Relaxed crystal structures

YScO2(O2) (Cm), relaxed in r2SCAN+rVV10:
{"group": "Cm", "cell": {"a": 6.672, "b": 3.551, "c": 5.927, "beta": 96.1}, "sites": [["Y", "2a", 0, 0, 0], ["Sc", "2a", 0.361, 0, 0.4555], ["O", "2a", 0.0384, 0, 0.3884], ["O", "2a", 0.3278, 0, 0.0971], ["O", "2a", 0.5856, 0, 0.7645], ["O", "2a", 0.7768, 0, 0.6631]]}

Y(O2)F (P-6m2), relaxed in r2SCAN+rVV10:
{"group": "P-6m2", "cell": {"a": 3.844, "c": 4.426}, "sites": [["Y", "1a", 0, 0, 0], ["F", "1b", 0, 0, 0.5], ["O", "2h", "1/3", "2/3", 0.1707]]}

Y(O2)F (P-421m), relaxed in r2SCAN+rVV10:
{"group": "P-42_1m", "cell": {"a": 3.909, "c": 5.94}, "sites": [["Y", "2c", 0, 0.5, 0.2548], ["F", "2a", 0, 0, 0], ["O", "4e", 0.1286, 0.6286, 0.6263]]}

BaY2(O2)F6 (C2/m), relaxed in r2SCAN+rVV10:
{"group": "C2/m", "cell": {"a": 6.976, "b": 11.078, "c": 4.205, "beta": 94.4}, "sites": [["Ba", "2a", 0, 0, 0], ["Y", "4h", 0.5, 0.1873, 0.5], ["F", "8j", 0.1838, 0.1387, 0.5233], ["F", "4g", 0, 0.2515, 0], ["O", "4i", 0.4846, 0, 0.3187]]}

Cs4Na2Y2(O2)F10 (Fmmm), relaxed in r2SCAN+rVV10:
{"group": "Fmmm", "cell": {"a": 9.064, "b": 9.099, "c": 18.186}, "sites": [["Cs", "8e", 0.25, 0.25, 0], ["Cs", "8f", 0.25, 0.25, 0.25], ["Na", "8i", 0, 0, 0.3584], ["Y", "8i", 0, 0, 0.1188], ["F", "8i", 0, 0, 0.2389], ["F", "16n", 0.2457, 0, 0.1317], ["F", "16m", 0, 0.2435, 0.1197], ["O", "8g", 0.0812, 0, 0]]}

Cs4Na2Y2(O2)F10 (Immm), relaxed in r2SCAN+rVV10:
{"group": "Immm", "cell": {"a": 6.18, "b": 6.546, "c": 18.39}, "sites": [["Cs", "2a", 0, 0, 0], ["Cs", "2c", 0.5, 0.5, 0], ["Cs", "4i", 0, 0, 0.2481], ["Na", "4j", 0.5, 0, 0.1436], ["Y", "4j", 0.5, 0, 0.3812], ["O", "4g", 0, 0.3876, 0], ["F", "4j", 0.5, 0, 0.2623], ["F", "16o", 0.2485, 0.2403, 0.3728]]}

Cs3KNa2Y2(O2)F10 (Immm), relaxed in r2SCAN+rVV10:
{"group": "Immm", "cell": {"a": 6.246, "b": 6.275, "c": 18.409}, "sites": [["K", "2a", 0, 0, 0], ["Cs", "2c", 0.5, 0.5, 0], ["Cs", "4i", 0, 0, 0.2493], ["Na", "4j", 0.5, 0, 0.1433], ["Y", "4j", 0.5, 0, 0.3821], ["O", "4g", 0, 0.3824, 0], ["F", "4j", 0.5, 0, 0.2628], ["F", "16o", 0.2497, 0.2469, 0.3746]]}

Cs3KNa2Y2(O2)F10 (C2/c), relaxed in r2SCAN+rVV10:
{"group": "C2/c", "cell": {"a": 8.865, "b": 18.54, "c": 8.848, "beta": 89.73}, "sites": [["Cs", "4e", 0, -0.0016, 0.25], ["Cs", "4e", 0, 0.4994, 0.25], ["Cs", "4e", 0, 0.7494, 0.25], ["K", "4e", 0, 0.2132, 0.25], ["Na", "8f", 0.2497, 0.3949, 0.5001], ["Y", "8f", 0.2462, 0.3674, 0.004], ["O", "8f", 0.1798, 0.2496, 0.0464], ["F", "8f", 0.0032, 0.1223, 0.0072], ["F", "8f", 0.001, 0.3803, 0.9919], ["F", "8f", 0.2388, 0.1247, 0.7503], ["F", "8f", 0.248, 0.1272, 0.2468], ["F", "8f", 0.25, 0.0138, -0.0012]]}

Rb3KLi2Y2(O2)F10 (C2/c), relaxed in r2SCAN+rVV10:
{"group": "C2/c", "cell": {"a": 8.413, "b": 17.791, "c": 8.514, "beta": 90.1}, "sites": [["Rb", "4e", 0, -0.0009, 0.25], ["Rb", "4e", 0, 0.5019, 0.25], ["Rb", "4e", 0, 0.747, 0.25], ["K", "4e", 0, 0.2146, 0.25], ["Li", "8f", 0.2485, 0.3997, 0.4956], ["Y", "8f", 0.245, 0.3714, 0.0083], ["O", "8f", 0.1664, 0.2495, 0.0268], ["F", "8f", -0.0087, 0.1151, 0.0081], ["F", "8f", -0.0143, 0.3859, 1.0005], ["F", "8f", 0.2376, 0.1248, 0.7363], ["F", "8f", 0.2563, 0.126, 0.2518], ["F", "8f", 0.2509, 0.0052, -0.0039]]}

BaY3(O2)F9 (P-6m2), relaxed in r2SCAN+rVV10:
{"group": "P-6m2", "cell": {"a": 7.967, "c": 4.263}, "sites": [["Ba", "1f", "2/3", "1/3", 0.5], ["Y", "3j", 0.1562, 0.8438, 0], ["F", "3k", 0.1825, 0.8175, 0.5], ["F", "3j", 0.8071, 0.1929, 0], ["F", "3j", 0.4559, 0.5441, 0], ["O", "2g", 0, 0, 0.1773]]}

CsNaY3(O2)F9 (P-6m2), relaxed in r2SCAN+rVV10:
{"group": "P-6m2", "cell": {"a": 8.193, "c": 4.335}, "sites": [["Cs", "1f", "2/3", "1/3", 0.5], ["Na", "1d", "1/3", "2/3", 0.5], ["Y", "3j", 0.15, 0.85, 0], ["F", "3k", 0.1809, 0.8191, 0.5], ["F", "3j", 0.8249, 0.1751, 0], ["F", "3j", 0.443, 0.557, 0], ["O", "2g", 0, 0, 0.1745]]}

CsNaY2In(O2)F9 (Amm2), relaxed in r2SCAN+rVV10:
{"group": "Amm2", "cell": {"a": 4.286, "b": 8.153, "c": 13.928}, "sites": [["Cs", "2b", 0.5, 0, 0.6667], ["Na", "2b", 0.5, 0, 0.331], ["In", "2a", 0, 0, 0.1527], ["Y", "4d", 0, 0.2249, 0.9281], ["F", "2b", 0.5, 0, 0.1781], ["F", "4e", 0.5, 0.2729, 0.91], ["F", "2a", 0, 0, 0.8262], ["F", "4d", 0, 0.2561, 0.0941], ["F", "2a", 0, 0, 0.4505], ["F", "4d", 0, 0.1579, 0.2778], ["O", "4c", 0.1796, 0, 0.004]]}

CsNaY3(O2)F9 (Amm2), relaxed in r2SCAN+rVV10:
{"group": "Amm2", "cell": {"a": 4.368, "b": 8.097, "c": 14.335}, "sites": [["Cs", "2b", 0.5, 0, 0.6667], ["Na", "2b", 0.5, 0, 0.323], ["Y", "2a", 0, 0, 0.1452], ["Y", "4d", 0, 0.2402, 0.9163], ["F", "2b", 0.5, 0, 0.1643], ["F", "4e", 0.5, 0.2164, 0.8897], ["F", "2a", 0, 0, 0.824], ["F", "4d", 0, 0.2499, 0.082], ["F", "2a", 0, 0, -0.0074], ["F", "4d", 0, 0.1609, 0.27], ["O", "4c", 0.1708, 0, 0.4466]]}

CsNaY3(O2)F9 (P1), relaxed in r2SCAN+rVV10:
{"group": "P1", "cell": {"a": 8.734, "b": 7.115, "c": 5.785, "alpha": 67.61, "beta": 87.71, "gamma": 49.6}, "sites": [["Cs", "1a", 0, 0, 0], ["Na", "1a", 0.4044, 0.7541, 0.6168], ["Y", "1a", 0.205, 0.379, 0.7832], ["Y", "1a", 0.726, 0.641, 0.1957], ["Y", "1a", 0.5807, 0.2225, 0.4047], ["F", "1a", -0.0287, 0.4444, 0.013], ["F", "1a", 0.0033, 0.3846, 0.5406], ["F", "1a", 0.7187, 0.9369, 0.2353], ["F", "1a", 0.9345, 0.8595, 0.6083], ["F", "1a", 0.6198, 0.4763, 0.0552], ["F", "1a", 0.671, 0.4181, 0.5237], ["F", "1a", 0.3029, 0.5713, 0.4904], ["F", "1a", 0.322, 0.4497, 1.0448], ["F", "1a", 0.3746, -0.0398, 0.1509], ["O", "1a", 0.4269, 1.0689, 0.6144], ["O", "1a", 0.5631, 0.0331, 0.8075]]}

CsNaY3(O2)F9 (Ama2), relaxed in r2SCAN+rVV10:
{"group": "Ama2", "cell": {"a": 8.618, "b": 8.197, "c": 14.087}, "sites": [["Cs", "4b", 0.25, 0.0165, 0.6667], ["Na", "4b", 0.25, 0.0151, 0.3376], ["Y", "4a", 0, 0, 0.1543], ["Y", "8c", -0.0005, 0.2749, 0.4279], ["F", "4b", 0.25, -0.0499, 0.186], ["F", "4b", 0.25, 0.2215, 0.4338], ["F", "4b", 0.25, -0.2304, 0.397], ["F", "4a", 0, 0, 0.445], ["F", "8c", 0.0394, 0.164, 0.2816], ["F", "4a", 0, 0, 0.8271], ["F", "8c", 0.0151, 0.262, 0.0907], ["O", "8c", 0.0877, -0.0024, 0.0033]]}
